Relaxed structures from a DFT study of CH3O adsorbed on Si-terminated C49-TiSi2(021) (axes a < c < b)

They can include metastable forms and reference structures, such as a clean host or a free molecule. Learned potentials proposed many of the starting structures, and made any amorphous part.

A slab (CH3OSi60Ti30), relaxed in rev-vdW-DF2 with the first 50 atoms held:
95
Lattice="11.7086 0 0 -1.6479 11.592 0 0 0 25" pbc="T T F"
Si 1.822 2.099 6
Si 10.859 4.418 6
Si 8.188 6.736 6
Si 5.517 9.055 6
Si 2.845 11.373 6
Si 8.806 2.053 6.371
Si 6.135 4.371 6.371
Si 3.464 6.689 6.371
Si 0.793 9.008 6.371
Si 9.83 11.326 6.371
Ti 7.108 0.096 7.026
Ti 4.437 2.414 7.026
Ti 1.766 4.732 7.026
Ti -0.906 7.051 7.026
Ti 8.132 9.369 7.026
Ti 11.299 2.226 7.299
Ti 8.627 4.544 7.299
Ti 5.956 6.863 7.299
Ti 3.285 9.181 7.299
Ti 0.614 11.499 7.299
Si 9.6 0.269 7.954
Si 6.929 2.587 7.954
Si 4.258 4.906 7.954
Si 1.586 7.224 7.954
Si -1.085 9.543 7.954
Si 4.876 0.222 8.325
Si 2.205 2.541 8.325
Si -0.466 4.859 8.325
Si 8.571 7.177 8.325
Si 5.9 9.496 8.325
Si 0.732 0.844 9.162
Si 9.77 3.162 9.162
Si 7.098 5.481 9.162
Si 4.427 7.799 9.162
Si 1.756 10.117 9.162
Si 7.717 0.797 9.533
Si 5.045 3.115 9.533
Si 2.374 5.434 9.533
Si -0.297 7.752 9.533
Si 8.74 10.07 9.533
Ti 3.347 1.158 10.188
Ti 0.676 3.477 10.188
Ti 9.713 5.795 10.188
Ti 7.042 8.114 10.188
Ti 4.371 10.432 10.188
Ti 10.209 0.97 10.46
Ti 7.538 3.289 10.46
Ti 4.866 5.607 10.46
Ti 2.195 7.926 10.46
Ti -0.476 10.244 10.46
Si 5.851 1.347 11.127
Si 3.166 3.666 11.124
Si 0.497 5.97 11.137
Si 9.536 8.287 11.137
Si 6.88 10.605 11.122
Si 1.136 1.319 11.507
Si 10.179 3.639 11.513
Si 7.513 5.953 11.513
Si 4.84 8.265 11.506
Si 2.131 10.55 11.49
Si 8.706 1.945 12.33
Si 6.043 4.257 12.332
Si 3.368 6.572 12.323
Si 0.677 8.875 12.331
Si 9.726 11.215 12.322
Si 3.905 1.851 12.765
Si 1.246 4.135 12.814
Si 10.284 6.453 12.815
Si 7.614 8.771 12.813
Si 4.982 11.08 12.753
Ti 11.242 2.167 13.326
Ti 8.57 4.479 13.342
Ti 5.905 6.801 13.324
Ti 3.247 9.105 13.337
Ti 0.538 11.448 13.336
Ti 3.781 4.364 13.608
Ti 1.115 6.674 13.615
Ti 10.143 8.998 13.614
Ti 7.481 11.313 13.604
Ti 6.443 2.024 13.671
Si 3.025 11.574 14.173
Si 2.119 2.439 14.372
Si -0.554 4.754 14.372
Si 8.478 7.076 14.371
Si 5.81 9.399 14.369
Si 8.902 2.135 14.644
Si 6.207 4.478 14.646
Si 3.548 6.775 14.642
Si 9.901 11.421 14.642
Si 0.86 9.087 14.65
O 5.517 1.014 15.289
H 6.709 0.109 16.742
C 5.845 0.786 16.673
H 6.089 1.76 17.117
H 4.975 0.348 17.183

A slab (CH3OSi60Ti30), relaxed in rev-vdW-DF2 with the first 50 atoms held:
95
Lattice="11.7086 0 0 -1.6479 11.592 0 0 0 25" pbc="T T F"
Si 1.822 2.099 6
Si 10.859 4.418 6
Si 8.188 6.736 6
Si 5.517 9.055 6
Si 2.845 11.373 6
Si 8.806 2.053 6.371
Si 6.135 4.371 6.371
Si 3.464 6.689 6.371
Si 0.793 9.008 6.371
Si 9.83 11.326 6.371
Ti 7.108 0.096 7.026
Ti 4.437 2.414 7.026
Ti 1.766 4.732 7.026
Ti -0.906 7.051 7.026
Ti 8.132 9.369 7.026
Ti 11.299 2.226 7.299
Ti 8.627 4.544 7.299
Ti 5.956 6.863 7.299
Ti 3.285 9.181 7.299
Ti 0.614 11.499 7.299
Si 9.6 0.269 7.954
Si 6.929 2.587 7.954
Si 4.258 4.906 7.954
Si 1.586 7.224 7.954
Si -1.085 9.543 7.954
Si 4.876 0.222 8.325
Si 2.205 2.541 8.325
Si -0.466 4.859 8.325
Si 8.571 7.177 8.325
Si 5.9 9.496 8.325
Si 0.732 0.844 9.162
Si 9.77 3.162 9.162
Si 7.098 5.481 9.162
Si 4.427 7.799 9.162
Si 1.756 10.117 9.162
Si 7.717 0.797 9.533
Si 5.045 3.115 9.533
Si 2.374 5.434 9.533
Si -0.297 7.752 9.533
Si 8.74 10.07 9.533
Ti 3.347 1.158 10.188
Ti 0.676 3.477 10.188
Ti 9.713 5.795 10.188
Ti 7.042 8.114 10.188
Ti 4.371 10.432 10.188
Ti 10.209 0.97 10.46
Ti 7.538 3.289 10.46
Ti 4.866 5.607 10.46
Ti 2.195 7.926 10.46
Ti -0.476 10.244 10.46
Si 5.845 1.336 11.138
Si 3.175 3.658 11.136
Si 0.5 5.974 11.138
Si 9.537 8.291 11.136
Si 6.867 10.61 11.136
Si 1.148 1.323 11.517
Si 10.171 3.642 11.503
Si 7.514 5.949 11.512
Si 4.833 8.277 11.512
Si 2.174 10.583 11.503
Si 8.719 1.923 12.332
Si 6.046 4.252 12.325
Si 3.359 6.584 12.325
Si 0.677 8.903 12.332
Si 9.758 11.243 12.372
Si 3.938 1.832 12.813
Si 1.26 4.157 12.813
Si 10.285 6.47 12.808
Si 7.59 8.746 12.758
Si 4.959 11.093 12.808
Ti 11.231 2.227 13.326
Ti 8.584 4.479 13.339
Ti 5.892 6.789 13.321
Ti 3.227 9.13 13.339
Ti 0.624 11.433 13.326
Ti 6.477 2.037 13.618
Ti 3.799 4.377 13.61
Ti 1.105 6.699 13.617
Ti 10.083 9.024 13.623
Ti 7.516 11.252 13.624
Si 8.46 7.046 14.334
Si 5.786 9.367 14.335
Si 4.81 0.129 14.36
Si 2.147 2.474 14.387
Si -0.55 4.78 14.361
Si 8.923 2.092 14.648
Si 6.228 4.453 14.64
Si 3.531 6.793 14.64
Si 0.816 9.129 14.648
Si 0.152 0.174 14.731
O 9.048 10.422 15.111
H 8.058 9.275 16.518
C 8.777 10.103 16.509
H 9.716 9.802 16.994
H 8.349 10.989 17

A slab (CH3OSi60Ti30), relaxed in rev-vdW-DF2 with the first 50 atoms held:
95
Lattice="11.7086 0 0 -1.6479 11.592 0 0 0 25" pbc="T T F"
Si 1.822 2.099 6
Si 10.859 4.418 6
Si 8.188 6.736 6
Si 5.517 9.055 6
Si 2.845 11.373 6
Si 8.806 2.053 6.371
Si 6.135 4.371 6.371
Si 3.464 6.689 6.371
Si 0.793 9.008 6.371
Si 9.83 11.326 6.371
Ti 7.108 0.096 7.026
Ti 4.437 2.414 7.026
Ti 1.766 4.732 7.026
Ti -0.906 7.051 7.026
Ti 8.132 9.369 7.026
Ti 11.299 2.226 7.299
Ti 8.627 4.544 7.299
Ti 5.956 6.863 7.299
Ti 3.285 9.181 7.299
Ti 0.614 11.499 7.299
Si 9.6 0.269 7.954
Si 6.929 2.587 7.954
Si 4.258 4.906 7.954
Si 1.586 7.224 7.954
Si -1.085 9.543 7.954
Si 4.876 0.222 8.325
Si 2.205 2.541 8.325
Si -0.466 4.859 8.325
Si 8.571 7.177 8.325
Si 5.9 9.496 8.325
Si 0.732 0.844 9.162
Si 9.77 3.162 9.162
Si 7.098 5.481 9.162
Si 4.427 7.799 9.162
Si 1.756 10.117 9.162
Si 7.717 0.797 9.533
Si 5.045 3.115 9.533
Si 2.374 5.434 9.533
Si -0.297 7.752 9.533
Si 8.74 10.07 9.533
Ti 3.347 1.158 10.188
Ti 0.676 3.477 10.188
Ti 9.713 5.795 10.188
Ti 7.042 8.114 10.188
Ti 4.371 10.432 10.188
Ti 10.209 0.97 10.46
Ti 7.538 3.289 10.46
Ti 4.866 5.607 10.46
Ti 2.195 7.926 10.46
Ti -0.476 10.244 10.46
Si 5.839 1.333 11.137
Si 3.17 3.65 11.137
Si 0.514 5.968 11.122
Si 9.546 8.302 11.127
Si 6.86 10.622 11.124
Si 1.147 1.316 11.513
Si 10.182 3.628 11.506
Si 7.474 5.914 11.49
Si 4.83 8.275 11.507
Si 2.165 10.594 11.513
Si 8.711 1.935 12.323
Si 6.02 4.238 12.331
Si 3.36 6.578 12.322
Si 0.692 8.9 12.33
Si 9.738 11.212 12.333
Si 3.918 1.816 12.815
Si 1.248 4.135 12.813
Si 10.325 6.444 12.754
Si 7.599 8.806 12.765
Si 4.941 11.09 12.814
Ti 11.248 2.164 13.324
Ti 8.589 4.468 13.337
Ti 5.881 6.812 13.336
Ti 3.228 9.122 13.326
Ti 0.556 11.434 13.342
Ti 6.458 2.037 13.615
Ti 3.778 4.361 13.615
Ti 1.115 6.676 13.604
Ti 7.476 11.319 13.608
Ti 10.137 8.979 13.671
Si 8.368 6.938 14.173
Si 4.789 0.118 14.372
Si 2.112 2.439 14.371
Si -0.556 4.762 14.369
Si 5.814 9.394 14.372
Si 8.891 2.139 14.642
Si 3.535 6.784 14.642
Si 0.888 9.091 14.644
Si 9.901 11.434 14.647
Si 6.202 4.451 14.65
O 9.211 7.971 15.289
H 10.399 7.07 16.748
C 9.534 7.747 16.675
H 9.778 8.723 17.115
H 8.662 7.311 17.183
